Relaxed structures from a DFT study of gaseous Fe(CO)3(OH2); name: aquatricarbonyliron

They can include metastable forms and fragments. An ion may have rearranged or come apart. Learned potentials proposed many of the starting structures.

The neutral form of Fe(CO)3(OH2) (3 C, 1 Fe, 2 H and 4 O atoms, triplet), relaxed in ωB97X-D3(BJ):
10
pbc="F F F"
Fe -0.003 -0.014 0.136
C -0.481 1.586 -0.623
O -0.719 2.607 -1.081
C 0.644 0.628 1.735
O 1.081 1.071 2.693
C 1.599 -0.228 -0.73
O 2.613 -0.303 -1.255
O -1.356 -1.642 -0.015
H -2.274 -1.408 -0.186
H -1.105 -2.297 -0.674

The cation of Fe(CO)3(OH2) (3 C, 1 Fe, 2 H and 4 O atoms, charge +1, quartet), relaxed in ωB97X-D3(BJ):
10
pbc="F F F"
Fe 0.139 0.198 -0.008
C -0.626 1.846 -0.888
O -1.048 2.763 -1.374
C 0.555 0.574 1.918
O 0.79 0.789 2.993
C 1.815 -0.383 -0.947
O 2.753 -0.705 -1.47
O -1.192 -1.424 -0.049
H -1.885 -1.605 0.597
H -1.301 -2.052 -0.772

The anion of Fe(CO)3(OH2) (3 C, 1 Fe, 2 H and 4 O atoms, charge -1, doublet), relaxed in ωB97X-D3(BJ):
10
pbc="F F F"
Fe 0.21 0.701 -0.021
C -1.39 0.787 -0.797
O -2.431 0.901 -1.309
C 0.397 0.945 1.735
O 0.527 1.113 2.879
C 1.695 0.498 -0.986
O 2.671 0.375 -1.609
O -0.537 -2.17 0.116
H -0.889 -1.458 0.67
H -0.254 -1.693 -0.678

The neutral form of Fe(CO)2(OH2) (2 C, 1 Fe, 2 H and 3 O atoms, triplet), relaxed in ωB97X-D3(BJ):
8
pbc="F F F"
Fe 0.139 0.073 0.024
C 1.397 -1.112 -0.488
O 2.223 -1.808 -0.886
C 0.546 1.319 -1.21
O 0.873 2.055 -2.034
O -1.371 -0.059 1.471
H -1.638 -0.934 1.77
H -2.169 0.465 1.352

The cation of Fe(CO)2(OH2) (2 C, 1 Fe, 2 H and 3 O atoms, charge +1, quartet), relaxed in ωB97X-D3(BJ):
8
pbc="F F F"
Fe 0.632 -0.038 -0.474
C 1.235 -1.81 0.088
O 1.582 -2.827 0.41
C 0.398 1.713 -1.308
O 0.265 2.719 -1.789
O -1.065 0.063 0.796
H -1.356 -0.614 1.418
H -1.69 0.794 0.86

The anion of Fe(CO)2(OH2) (2 C, 1 Fe, 2 H and 3 O atoms, charge -1, doublet), relaxed in ωB97X-D3(BJ):
8
pbc="F F F"
Fe 0.848 0.019 -0.76
C 1.447 -1.56 -0.11
O 1.831 -2.585 0.315
C 0.214 1.597 -1.378
O -0.201 2.621 -1.775
O -1.689 -0.038 1.515
H -0.974 -0.673 1.358
H -1.477 0.618 0.835
